Relaxed crystal structures

VWF6 (R-3), relaxed in r2SCAN+U:
{"group": "R-3", "cell": {"a": 5.119, "c": 14.389}, "sites": [["W", "3a", 0, 0, 0], ["V", "3b", 0, 0, 0.5], ["F", "18f", -0.0104, 0.3622, 0.2498]]}

RhVF6 (R-3), relaxed in r2SCAN+U:
{"group": "R-3", "cell": {"a": 4.953, "c": 13.558}, "sites": [["Rh", "3a", 0, 0, 0], ["V", "3b", 0, 0, 0.5], ["F", "18f", 0.0065, 0.3579, 0.2496]]}
